Relaxed structures: Cmcm ZrGe2(010) on Fm-3m Pd(100)

1 cell of ZrGe2(010) on 2 of Pd(100), with [100] along [001]; the film is strained by +3.6% and +2.3% in the plane and −2.0% along its normal. The learned potential PET-MAD placed the film on the substrate, for up to three pairs of terminations. DFT then relaxed up to 6 Å on each side of the interface, with the rest of the substrate held and the rest of the film rigid, and the same atoms of each slab alone.

The interface (8 Ge, 12 Pd and 4 Zr atoms), relaxed in r2SCAN+rVV10:
24
Lattice="2.7557 2.7557 0 -2.7557 2.7557 0 0 0 38.4" pbc="T T F"
Pd -1.376 1.379 7.101
Pd -1.376 4.134 7.101
Pd -2.755 2.756 9.021
Pd 0.001 2.756 9.021
Pd -1.377 1.379 10.952
Pd 1.379 1.379 10.952
Pd -2.754 2.756 12.888
Pd 0.002 2.756 12.889
Pd -1.376 1.378 14.848
Pd -1.376 4.134 14.852
Pd -2.754 2.756 16.849
Pd 0.002 2.756 16.849
Ge -1.376 1.378 18.41
Zr -1.376 4.133 19.178
Ge -2.754 2.755 21.309
Ge 0.002 2.755 21.311
Zr -1.376 1.377 23.478
Ge -1.375 4.13 24.158
Ge 0.006 2.756 25.876
Zr -2.751 2.757 26.559
Ge -1.369 1.377 28.761
Ge -1.369 4.138 28.762
Zr -0.004 2.755 30.891
Ge 2.754 2.756 31.341

The strained slab of Cmcm ZrGe2(010) alone (8 Ge and 4 Zr atoms), relaxed in r2SCAN+rVV10:
12
Lattice="2.7557 2.7557 0 -2.7557 2.7557 0 0 0 25.92" pbc="T T F"
Ge 1.377 4.13 6.565
Zr -1.378 4.13 7.087
Ge -2.751 2.751 9.242
Ge 0.004 2.752 9.254
Zr 1.379 4.13 11.422
Ge -1.375 4.127 12.101
Ge 0.006 2.753 13.82
Zr -2.75 2.754 14.502
Ge -1.369 1.374 16.705
Ge -1.369 4.135 16.706
Zr -0.004 2.752 18.834
Ge -0.001 5.509 19.285

The interface (8 Ge, 12 Pd and 4 Zr atoms), relaxed in r2SCAN+rVV10:
24
Lattice="2.7557 2.7557 0 -2.7557 2.7557 0 0 0 38.4" pbc="T T F"
Pd -1.376 1.379 7.167
Pd -1.376 4.134 7.167
Pd -2.755 2.756 9.086
Pd 0.001 2.756 9.086
Pd -1.377 1.379 11.018
Pd 1.379 1.379 11.018
Pd 0.002 0.002 12.953
Pd 0.002 2.757 12.951
Pd -1.376 1.38 14.878
Pd 1.38 1.38 14.918
Pd 0.003 0.002 16.902
Pd 0.003 2.758 16.91
Zr -1.374 1.381 18.937
Ge 1.381 1.381 18.873
Ge 0.005 2.759 21.093
Zr -2.751 2.759 21.82
Ge -1.374 1.379 23.965
Ge -1.371 4.139 23.968
Zr 0.002 2.76 26.134
Ge -2.752 2.757 26.813
Ge 1.377 4.132 28.693
Zr -1.377 4.133 29.062
Ge -2.748 2.755 31.333
Ge 0.004 2.763 31.324

The strained slab of Cmcm ZrGe2(010) alone (8 Ge and 4 Zr atoms), relaxed in r2SCAN+rVV10:
12
Lattice="2.7557 2.7557 0 -2.7557 2.7557 0 0 0 25.6" pbc="T T F"
Ge -1.368 4.141 6.519
Zr -1.368 1.386 6.624
Ge 0.008 2.764 8.678
Zr -2.747 2.763 9.453
Ge -1.37 1.384 11.606
Ge 1.388 1.388 11.609
Zr 0.005 2.764 13.776
Ge -2.749 2.761 14.455
Ge -1.375 1.381 16.334
Zr 1.382 1.382 16.704
Ge -2.745 2.76 18.974
Ge 0.008 2.768 18.966

The interface (8 Ge, 12 Pd and 4 Zr atoms), relaxed in r2SCAN+rVV10:
24
Lattice="2.7557 2.7557 0 -2.7557 2.7557 0 0 0 38.4" pbc="T T F"
Pd -1.376 1.379 7.304
Pd -1.376 4.134 7.304
Pd -2.755 2.756 9.223
Pd 0.001 2.756 9.223
Pd -1.377 1.379 11.155
Pd 1.379 1.379 11.155
Pd 0.001 0.001 13.101
Pd 0.001 2.757 13.075
Pd -1.377 1.378 15.052
Pd -1.377 4.134 15.053
Pd -2.755 2.756 17.002
Pd 0.001 2.756 17.119
Ge -1.378 4.133 18.745
Ge 1.378 4.133 18.746
Zr 2.754 2.754 20.916
Ge -0.002 2.754 21.615
Ge 1.377 1.376 23.342
Zr 1.376 4.133 24.024
Ge -0.001 2.755 26.193
Ge -0.003 5.506 26.191
Zr 1.37 1.375 28.327
Ge 1.374 4.131 29.086
Zr -0.004 2.753 31.095
Ge 2.752 2.752 31.179

The strained slab of Cmcm ZrGe2(010) alone (8 Ge and 4 Zr atoms), relaxed in r2SCAN+rVV10:
12
Lattice="2.7557 2.7557 0 -2.7557 2.7557 0 0 0 25.6" pbc="T T F"
Ge 1.371 4.131 6.314
Ge -1.381 4.128 6.67
Zr -0.004 5.505 8.862
Ge -0.003 2.75 9.29
Ge -1.381 4.128 11.142
Zr 1.374 4.128 11.825
Ge -0.003 2.75 13.994
Ge -0.005 5.502 13.991
Zr 1.368 1.371 16.127
Ge 1.372 4.127 16.887
Zr -0.006 2.748 18.895
Ge -0.006 5.504 18.979
